Relaxed structures: CuZnF5

One point defect at a time was put into CuZnF5: F vacancy (site 1 of 3); F vacancy (site 3 of 3); Zn vacancy. The perfect cell has 28 atoms. Its lattice was held, and the atoms relaxed.

CuZnF5 (C2/c), spin-polarized, not the ground state, relaxed in r2SCAN:
{"group": "C2/c", "cell": {"a": 8.285, "b": 6.091, "c": 7.204, "beta": 115.43}, "sites": [["Cu", "4a", 0, 0, 0], ["F", "4e", 0, 0.1058, 0.25], ["F", "8f", 0.0293, 0.3013, 0.9656], ["F", "8f", 0.246, 0.0498, 0.6367], ["Zn", "4e", 0, 0.4695, 0.25]]}

CuZnF5 (C2/c), spin-polarized, not the ground state, relaxed in PBEsol (doubtful):
{"group": "C2/c", "cell": {"a": 8.369, "b": 5.972, "c": 7.433, "beta": 116.76}, "sites": [["Cu", "4a", 0, 0, 0], ["F", "4e", 0, 0.1174, 0.75], ["F", "8f", 0.0281, 0.3034, 0.4598], ["F", "8f", 0.2458, 0.0437, 0.1384], ["Zn", "4e", 0, 0.4662, 0.75]]}

A neutral F vacancy (site 1 of 3) in CuZnF5 (C2/c), 28-atom cell, spin-polarized, not the ground state, relaxed in r2SCAN:
27
Lattice="0 -6.0906 0 0.8804 3.0453 6.5312 -8.2818 0 -0.2138" pbc="T T T"
F -4.459 -1.265 0.282
F -2.412 -2.855 0.657
F -6.695 0.217 0.674
F -4.836 -3.747 1.466
Zn -4.994 0.23 1.52
Zn -0.777 -2.816 1.586
F -0.935 -0.702 1.639
F -7.358 -2.829 2.218
F -3.359 0.191 2.448
F -1.312 -4.311 2.824
Cu -5.818 -3.03 3.181
F -5.69 -1.203 3.161
Cu -1.67 -0.04 3.215
F -6.085 1.246 3.302
F -2.049 -1.879 3.477
F -0.044 -0.273 4.104
F -4.37 -3.21 4.276
Zn -6.586 -0.09 4.711
Zn -2.445 -3.27 4.818
F -2.445 0.767 4.818
F -0.521 -3.21 5.361
F -4.847 -0.273 5.533
F -7.088 1.246 6.12
Cu -7.355 -3.03 6.241
F -2.842 -1.879 6.16
Cu -3.22 -0.04 6.422
F 0.799 -1.203 6.476

A neutral F vacancy (site 1 of 3) in CuZnF5 (C2/c), 28-atom cell, spin-polarized, not the ground state, relaxed in PBEsol:
27
Lattice="0 -5.9723 0 0.7778 2.9861 6.6443 -8.3689 0 -0.0756" pbc="T T T"
Cu -8.347 -5.909 -0.074
F -0.179 -4.099 0.096
F -4.62 -1.251 0.274
F -2.525 -2.765 0.783
F -6.798 0.28 0.846
F -4.962 -3.735 1.543
Zn -5.026 0.182 1.588
Zn -0.862 -2.804 1.678
F -0.925 -0.749 1.722
F -7.459 -2.706 2.344
F -3.363 0.221 2.483
F -1.268 -4.237 2.992
F -5.709 -1.113 3.17
Cu -5.91 -2.923 3.264
Cu -1.705 -0.073 3.328
F -6.27 1.281 3.487
F -2.143 -1.896 3.572
F -0.068 -0.39 4.251
F -4.471 -3.123 4.352
Zn -6.739 -0.004 4.917
Zn -2.555 -3.225 4.955
F -2.555 0.733 4.955
F -0.639 -3.123 5.558
F -5.042 -0.39 5.659
F -2.967 -1.896 6.338
F -7.209 1.281 6.347
Cu -3.405 -0.073 6.582

A neutral F vacancy (site 3 of 3) in CuZnF5 (C2/c), 28-atom cell, spin-polarized, not the ground state, relaxed in r2SCAN:
27
Lattice="0 -6.0906 0 0.8804 3.0453 6.5312 -8.2818 0 -0.2138" pbc="T T T"
F -0.125 -4.3 0.335
F -4.718 -1.173 0.274
F -2.552 -2.745 0.785
F -4.971 -3.841 1.438
Zn -0.818 -2.819 1.596
Zn -4.782 0.172 1.696
F -0.507 -0.526 1.751
F -7.323 -2.694 2.102
F -2.959 0.426 2.101
F -5.332 -1.259 2.935
F -1.148 -4.183 3.097
Cu -5.792 -3.108 3.061
F -6.197 1.089 3.175
F -2.014 -1.782 3.296
Cu -1.546 0.058 3.253
F -4.218 -3.485 3.979
F -0.136 -0.371 4.385
Zn -2.473 -3.173 4.665
F -6.624 -2.497 4.687
Zn -6.618 -0.226 4.723
F -2.558 0.719 4.78
F -4.917 -0.25 5.514
F -0.941 -3.368 5.74
F -2.932 -1.763 6.019
F -7.144 1.223 6.083
Cu -3.301 0.038 6.408
Cu 0.746 -3.064 6.478

A neutral F vacancy (site 3 of 3) in CuZnF5 (C2/c), 28-atom cell, spin-polarized, not the ground state, relaxed in PBEsol:
27
Lattice="0 -5.9723 0 0.7778 2.9861 6.6443 -8.3689 0 -0.0756" pbc="T T T"
F -4.816 -1.215 0.287
F -0.174 -4.166 0.408
F -2.636 -2.71 0.916
F -5.158 -3.84 1.537
Zn -0.903 -2.76 1.722
F -0.683 -0.597 1.688
Zn -4.781 0.14 1.662
F -7.482 -2.569 2.309
F -3.042 0.492 2.269
F -5.439 -1.165 2.978
F -1.165 -4.104 3.212
Cu -5.928 -3.005 3.225
F -2.128 -1.778 3.439
Cu -1.61 0.042 3.357
F -6.436 1.158 3.437
F -4.333 -3.402 4.108
F -0.17 -0.406 4.442
Zn -2.589 -3.164 4.817
F -6.725 -2.327 4.948
Zn -6.743 -0.155 4.911
F -2.603 0.69 4.97
F -5.004 -0.336 5.603
F -0.968 -3.294 5.774
F -3.068 -1.863 6.296
F -7.167 1.256 6.29
Cu 0.674 -2.963 6.584
Cu -3.454 -0.028 6.598

A neutral Zn vacancy in CuZnF5 (C2/c), 28-atom cell, spin-polarized, not the ground state, relaxed in r2SCAN:
27
Lattice="0 -6.0906 0 0.8804 3.0453 6.5312 -8.2818 0 -0.2138" pbc="T T T"
Cu -4.1 -2.947 -0.075
F -0.499 -4.446 0.246
F -4.383 -1.121 0.232
F -6.727 0.183 0.713
F -2.497 -2.748 0.786
Zn -0.659 -2.896 1.379
F -4.87 -3.721 1.494
F -0.901 -0.675 1.611
Zn -5.112 0.149 1.726
F -7.326 -2.863 2.179
F -3.274 0.297 2.32
F -1.388 -4.167 2.873
F -5.272 -1.401 2.859
Cu -5.752 -3.147 3.134
Cu -1.671 0.098 3.18
F -6.036 1.133 3.227
F -2.029 -1.681 3.529
F -0.131 -0.047 3.995
F -4.151 -3.401 4.058
F -6.586 -2.566 4.711
Zn -2.445 -3.147 4.818
F -2.445 0.78 4.818
F -0.74 -3.401 5.578
F -4.76 -0.047 5.642
F -2.862 -1.681 6.108
F -7.136 1.133 6.196
Cu 0.862 2.944 6.502

A neutral Zn vacancy in CuZnF5 (C2/c), 28-atom cell, spin-polarized, not the ground state, relaxed in PBEsol (doubtful):
27
Lattice="0 -5.9723 0 0.7778 2.9861 6.6443 -8.3689 0 -0.0756" pbc="T T T"
Cu -4.143 -2.864 -0.013
F -0.382 -4.328 0.19
F -4.46 -1.06 0.349
F -6.808 0.139 0.835
F -2.569 -2.689 0.858
Zn -0.723 -2.828 1.444
F -4.99 -3.622 1.619
F -0.898 -0.636 1.647
Zn -5.165 0.158 1.822
F -7.449 -2.847 2.355
F -3.319 0.298 2.408
F -1.428 -4.046 2.917
F -5.506 -1.342 3.076
Cu -5.87 -3.101 3.275
Cu -1.744 0.122 3.278
F -6.115 1.076 3.362
F -2.094 -1.66 3.632
F -0.227 -0.01 4.099
F -4.271 -3.3 4.178
F -6.739 -2.826 4.917
Zn -2.555 -3.068 4.955
F -2.555 0.837 4.955
F -0.839 -3.3 5.731
F -4.883 -0.01 5.811
F -3.016 -1.66 6.278
F -7.364 1.076 6.472
Cu 0.76 2.871 6.634
